Relaxed structures: Fm-3m NbN(100) on I4/mmm Ca4Sb2O(001)

9 cells of NbN(100) on 4 of Ca4Sb2O(001), with [01-1] along [010]; the film is strained by +0.2% and +0.2% in the plane and +0.2% along its normal. The learned potential PET-MAD placed the film on the substrate, for up to three pairs of terminations. DFT then relaxed up to 6 Å on each side of the interface, with the rest of the substrate held and the rest of the film rigid, and the same atoms of each slab alone.

The interface (48 Ca, 54 N, 54 Nb, 12 O and 24 Sb atoms), relaxed in r2SCAN+rVV10:
192
Lattice="9.358 0 0 0 9.358 0 0 0 50.4" pbc="T T F"
Ca 0 0 7.616
Ca 4.679 0 7.616
Ca 0 4.679 7.616
Ca 4.679 4.679 7.616
Sb 2.336 2.341 7.852
Sb 7.015 2.341 7.852
Sb 2.336 7.02 7.852
Sb 7.015 7.02 7.852
Ca 0.001 2.338 10.142
Ca 4.68 2.338 10.142
O 0 4.677 10.085
Ca 2.338 4.676 10.141
O 4.679 4.677 10.085
Ca 7.017 4.676 10.141
Ca 0.001 7.017 10.142
Ca 4.68 7.017 10.142
O 0 9.356 10.085
Ca 2.338 9.355 10.141
O 4.679 9.356 10.085
Ca 7.017 9.355 10.141
Sb 2.339 2.339 12.409
Sb 7.019 2.339 12.409
Sb 2.339 7.019 12.409
Sb 7.019 7.019 12.409
Ca 0 0 12.831
Ca 4.679 0 12.831
Ca 0 4.679 12.831
Ca 4.679 4.679 12.831
Ca 2.339 2.339 15.585
Ca 7.019 2.339 15.585
Ca 2.339 7.019 15.585
Ca 7.019 7.019 15.585
Sb 0 0 16.008
Sb 4.679 0 16.008
Sb 0 4.679 16.008
Sb 4.679 4.679 16.008
Ca 2.339 0 18.272
Ca 7.019 0 18.272
Ca 0 2.339 18.272
O 2.339 2.339 18.272
Ca 4.679 2.339 18.272
O 7.019 2.339 18.272
Ca 2.339 4.679 18.272
Ca 7.019 4.679 18.272
Ca 0 7.019 18.272
O 2.339 7.019 18.272
Ca 4.679 7.019 18.272
O 7.019 7.019 18.272
Sb 0 0 20.536
Sb 4.679 0 20.536
Sb 0 4.679 20.536
Sb 4.679 4.679 20.536
Ca 2.339 2.339 20.958
Ca 7.019 2.339 20.958
Ca 2.339 7.019 20.958
Ca 7.019 7.019 20.958
Ca 0 0 23.712
Ca 4.679 0 23.712
Ca 0 4.679 23.712
Ca 4.679 4.679 23.712
Sb 2.339 2.339 24.134
Sb 7.019 2.339 24.134
Sb 2.339 7.019 24.134
Sb 7.019 7.019 24.134
Ca 0.027 2.345 26.319
Ca 4.652 2.345 26.332
O 0 4.673 26.309
Ca 7.023 4.708 26.313
Ca 7.024 9.328 26.327
O 0 0.006 26.364
O 4.677 0.004 26.415
Ca 2.331 4.7 26.44
O 4.675 4.676 26.365
Ca 0.02 7.012 26.428
Ca 4.649 7.013 26.444
Ca 2.333 9.335 26.455
Sb 7.036 2.352 28.474
Sb 2.34 2.354 28.744
Sb 7.021 7.006 28.664
Sb 2.287 6.996 28.81
Ca 4.855 0.155 29.001
Ca 9.209 0.167 29.036
Ca 4.859 4.532 29.03
Ca 9.193 4.523 29.068
N 5.494 0.816 31.314
N 8.695 0.767 31.346
N 5.463 3.978 31.347
N 8.679 3.996 31.394
Nb 7.099 2.406 31.55
N 5.443 7.096 31.588
N 8.618 7.07 31.623
N 2.412 0.721 31.728
Nb 0.976 2.335 31.739
Nb 3.91 2.349 31.744
Nb 7.006 5.617 31.718
Nb 7.045 8.607 31.734
N 2.415 3.996 31.833
Nb 3.96 5.523 31.937
Nb 0.822 5.596 31.911
Nb 0.835 8.498 31.907
Nb 3.993 8.641 31.927
N 2.445 7.065 31.967
Nb 5.569 0.803 33.626
Nb 8.639 0.854 33.605
Nb 8.598 3.941 33.62
Nb 5.632 3.99 33.627
N 4.142 2.413 33.848
N 7.092 2.373 33.823
Nb 5.553 6.998 33.835
Nb 2.427 1 33.935
N 0.746 2.421 33.911
N 7.184 5.558 33.906
Nb 8.78 7.077 33.854
N 7.137 8.601 33.877
Nb 2.44 3.787 34.036
N 0.872 5.367 34
N 3.924 5.471 33.996
N 3.946 8.636 33.986
N 0.886 8.783 33.994
Nb 2.284 7.074 34.074
N 5.498 0.97 35.906
N 5.563 3.79 35.913
N 8.712 0.809 35.975
N 8.649 3.963 36.019
N 2.395 0.741 36.125
Nb 3.865 2.441 36.079
N 5.617 7.1 36.059
N 8.46 7.094 36.068
Nb 7.095 2.307 36.178
Nb 0.829 2.401 36.167
N 2.359 4.093 36.171
Nb 4.188 5.431 36.164
Nb 6.984 5.409 36.184
Nb 0.808 5.706 36.153
N 2.602 7.069 36.194
Nb 0.838 8.469 36.154
Nb 4.175 8.713 36.177
Nb 7.034 8.783 36.172
Nb 2.44 0.844 38.289
Nb 5.56 0.844 38.289
Nb 8.679 0.844 38.289
N 0.881 2.404 38.289
N 4 2.404 38.289
N 7.119 2.404 38.289
Nb 2.44 3.964 38.289
Nb 5.56 3.964 38.289
Nb 8.679 3.964 38.289
N 0.881 5.523 38.289
N 4 5.523 38.289
N 7.119 5.523 38.289
Nb 2.44 7.083 38.289
Nb 5.56 7.083 38.289
Nb 8.679 7.083 38.289
N 0.881 8.643 38.289
N 4 8.643 38.289
N 7.119 8.643 38.289
N 2.441 0.846 40.453
N 5.561 0.846 40.453
N 8.68 0.846 40.453
N 2.441 3.966 40.453
N 5.561 3.966 40.453
N 8.68 3.966 40.453
N 2.441 7.085 40.453
N 5.561 7.085 40.453
N 8.68 7.085 40.453
Nb 0.881 2.405 40.639
Nb 4.001 2.405 40.639
Nb 7.12 2.405 40.639
Nb 0.881 5.525 40.639
Nb 4.001 5.525 40.639
Nb 7.12 5.525 40.639
Nb 0.881 8.644 40.639
Nb 4.001 8.644 40.639
Nb 7.12 8.644 40.639
Nb 2.446 0.845 42.561
Nb 5.565 0.845 42.561
Nb 8.685 0.845 42.561
Nb 2.446 3.964 42.561
Nb 5.565 3.964 42.561
Nb 8.685 3.964 42.561
Nb 2.446 7.084 42.561
Nb 5.565 7.084 42.561
Nb 8.685 7.084 42.561
N 0.889 2.406 42.835
N 4.008 2.406 42.835
N 7.127 2.406 42.835
N 0.889 5.525 42.835
N 4.008 5.525 42.835
N 7.127 5.525 42.835
N 0.889 8.645 42.835
N 4.008 8.645 42.835
N 7.127 8.645 42.835

The strained slab of Fm-3m NbN(100) alone (54 N and 54 Nb atoms), relaxed in r2SCAN+rVV10:
108
Lattice="9.358 0 0 0 9.358 0 0 0 25.6" pbc="T T F"
N 2.523 1.049 7.064
N 5.643 1.053 7.059
N 8.764 1.056 7.063
N 2.523 4.172 7.058
N 5.644 4.174 7.065
N 8.761 4.169 7.065
N 2.524 7.294 7.064
N 5.642 7.288 7.067
N 8.762 7.292 7.06
Nb 0.976 2.621 7.406
Nb 4.087 2.619 7.408
Nb 7.205 2.609 7.406
Nb 0.967 5.738 7.408
Nb 4.084 5.728 7.407
Nb 7.214 5.74 7.407
Nb 0.967 8.848 7.406
Nb 4.096 8.86 7.406
Nb 7.207 8.86 7.408
Nb 2.441 0.977 9.357
Nb 5.562 0.973 9.356
Nb 8.681 0.985 9.355
Nb 2.443 4.092 9.355
Nb 5.563 4.104 9.356
Nb 8.68 4.096 9.357
Nb 2.443 7.224 9.356
Nb 5.56 7.215 9.358
Nb 8.681 7.211 9.356
N 0.878 2.533 9.534
N 4.001 2.531 9.534
N 7.111 2.533 9.533
N 0.881 5.651 9.534
N 3.992 5.652 9.534
N 7.117 5.652 9.536
N 0.872 8.772 9.533
N 3.998 8.771 9.535
N 7.12 8.77 9.534
N 2.513 1.046 11.601
N 5.631 1.046 11.597
N 8.752 1.047 11.6
N 2.511 4.165 11.597
N 5.633 4.167 11.601
N 8.752 4.165 11.601
N 2.514 7.286 11.6
N 5.633 7.284 11.602
N 8.75 7.284 11.598
Nb 0.971 2.623 11.839
Nb 4.093 2.621 11.838
Nb 7.212 2.618 11.838
Nb 0.974 5.741 11.838
Nb 4.092 5.737 11.838
Nb 7.21 5.742 11.84
Nb 0.973 8.857 11.838
Nb 4.09 8.862 11.84
Nb 7.212 8.86 11.838
Nb 2.215 0.762 13.898
Nb 5.334 0.762 13.898
Nb 8.454 0.762 13.898
N 0.655 2.322 13.898
N 3.774 2.322 13.898
N 6.894 2.322 13.898
Nb 2.215 3.881 13.898
Nb 5.334 3.881 13.898
Nb 8.454 3.881 13.898
N 0.655 5.441 13.898
N 3.774 5.441 13.898
N 6.894 5.441 13.898
Nb 2.215 7.001 13.898
Nb 5.334 7.001 13.898
Nb 8.454 7.001 13.898
N 0.655 8.56 13.898
N 3.774 8.56 13.898
N 6.894 8.56 13.898
N 2.216 0.764 16.061
N 5.335 0.764 16.061
N 8.455 0.764 16.061
N 2.216 3.883 16.061
N 5.335 3.883 16.061
N 8.455 3.883 16.061
N 2.216 7.003 16.061
N 5.335 7.003 16.061
N 8.455 7.003 16.061
Nb 0.656 2.323 16.247
Nb 3.775 2.323 16.247
Nb 6.895 2.323 16.247
Nb 0.656 5.442 16.247
Nb 3.775 5.442 16.247
Nb 6.895 5.442 16.247
Nb 0.656 8.562 16.247
Nb 3.775 8.562 16.247
Nb 6.895 8.562 16.247
Nb 2.22 0.763 18.17
Nb 5.34 0.763 18.17
Nb 8.459 0.763 18.17
Nb 2.22 3.882 18.17
Nb 5.34 3.882 18.17
Nb 8.459 3.882 18.17
Nb 2.22 7.001 18.17
Nb 5.34 7.001 18.17
Nb 8.459 7.001 18.17
N 0.663 2.324 18.444
N 3.782 2.324 18.444
N 6.902 2.324 18.444
N 0.663 5.443 18.444
N 3.782 5.443 18.444
N 6.902 5.443 18.444
N 0.663 8.562 18.444
N 3.782 8.562 18.444
N 6.902 8.562 18.444
